Relaxed structures: InAs0.5625Sb0.4375/GaSb on InAs(110)

Each layer is strained to the substrate's lattice, and an alloy is one quasirandom cell.

A superlattice of the two layers (As18Ga32In32Sb46), relaxed in r2SCAN:
128
Lattice="8.6069 0 0 0 12.172 0 0 0 35.5197" pbc="T T T"
As 2.15 4.45 1.106
As 6.46 4.451 1.083
In 4.303 5.959 1.143
As 2.154 10.516 1.094
Sb 6.459 10.51 1.118
In 0.004 5.974 1.172
In 0.097 12.129 1.191
In 4.212 12.127 1.234
In 6.448 2.902 3.22
In 2.16 8.982 3.243
As 0.038 1.478 3.322
In 2.163 3.011 3.34
As 4.261 7.415 3.328
As 4.27 1.458 3.391
As 0.042 7.421 3.371
In 6.447 8.853 3.356
In 0.005 0.054 5.516
In 4.202 6.015 5.539
As 2.174 4.393 5.599
Sb 6.441 4.397 5.586
In 0.109 5.975 5.568
Sb 2.175 10.547 5.577
Sb 6.426 10.561 5.564
In 4.292 0.143 5.683
In 2.216 3.093 7.923
Sb 4.267 7.433 7.947
In 6.465 9.08 7.9
Sb 0.02 1.421 7.954
As 4.261 1.463 7.99
In 6.368 3.004 8.022
Sb 0.041 7.418 7.958
In 2.146 9.189 8.019
In 4.215 0.019 10.233
As 2.165 4.414 10.229
As 6.44 4.428 10.231
As 2.179 10.56 10.244
In 0.007 5.898 10.303
In 4.295 5.922 10.302
Sb 6.44 10.539 10.253
In 0.1 12.11 10.325
In 6.442 2.888 12.347
In 2.167 8.982 12.349
As 0.036 1.48 12.444
As 4.269 1.448 12.458
In 2.169 2.999 12.454
As 0.04 7.427 12.456
As 4.263 7.42 12.454
In 6.442 8.861 12.474
In 8.605 0.05 14.639
As 2.171 4.413 14.693
Sb 6.444 4.408 14.684
In 0.1 6.001 14.681
In 4.211 6.029 14.68
Sb 2.169 10.545 14.67
Sb 6.434 10.543 14.697
In 4.3 0.118 14.751
In 2.227 3.086 16.988
Sb 0.013 1.423 17.084
As 4.275 1.444 17.074
In 6.363 3.011 17.101
Sb 0.018 7.453 17.083
Sb 4.286 7.464 17.097
In 2.146 9.192 17.1
In 6.461 9.154 17.093
Ga 4.294 0.162 19.203
Ga 0.004 0.071 19.339
Ga 0.005 6.108 19.331
Sb 2.168 4.621 19.351
Sb 6.439 4.631 19.387
Ga 4.299 6.142 19.363
Sb 2.173 10.781 19.38
Sb 6.431 10.785 19.353
Sb 4.306 1.606 21.444
Sb 8.603 7.709 21.445
Sb 8.602 1.611 21.489
Ga 2.155 3.115 21.508
Ga 6.45 3.127 21.539
Sb 4.305 7.702 21.488
Ga 2.16 9.224 21.51
Ga 6.443 9.236 21.493
Ga 0 0.09 23.649
Ga 4.302 0.081 23.616
Ga 0 6.199 23.626
Ga 4.302 6.181 23.65
Sb 2.147 4.661 23.652
Sb 6.458 4.663 23.68
Sb 2.148 10.733 23.675
Sb 6.458 10.734 23.663
Sb 0.001 1.613 25.811
Sb 4.302 1.611 25.787
Ga 2.151 3.143 25.82
Ga 6.455 3.138 25.839
Sb 0.002 7.695 25.809
Sb 4.301 7.693 25.817
Ga 2.152 9.222 25.844
Ga 6.454 9.216 25.823
Ga 0 0.094 27.973
Ga 4.303 0.1 27.964
Sb 2.153 4.647 27.997
Sb 6.454 4.65 28.008
Ga 0.001 6.175 27.972
Ga 4.302 6.176 27.977
Sb 2.153 10.742 28.005
Sb 6.454 10.743 27.975
Sb 4.307 1.607 30.141
Sb 8.605 1.609 30.137
Sb -0.001 7.7 30.132
Sb 4.306 7.699 30.133
Ga 6.455 9.23 30.139
Ga 2.153 3.127 30.166
Ga 6.455 3.137 30.18
Ga 2.154 9.226 30.177
Ga 0.003 0.105 32.303
Ga 4.302 0.106 32.319
Sb 2.153 4.646 32.331
Ga 0.009 6.171 32.283
Ga 4.297 6.169 32.28
Sb 2.153 10.747 32.348
Sb 6.456 10.749 32.302
Sb 6.456 4.652 32.35
Sb 0.018 7.676 34.442
Sb 4.29 7.677 34.431
Ga 6.458 9.159 34.405
Sb 0.013 1.628 34.455
Sb 4.292 1.625 34.484
Ga 6.457 3.136 34.534
Ga 2.152 3.157 34.529
Ga 2.154 9.227 34.52
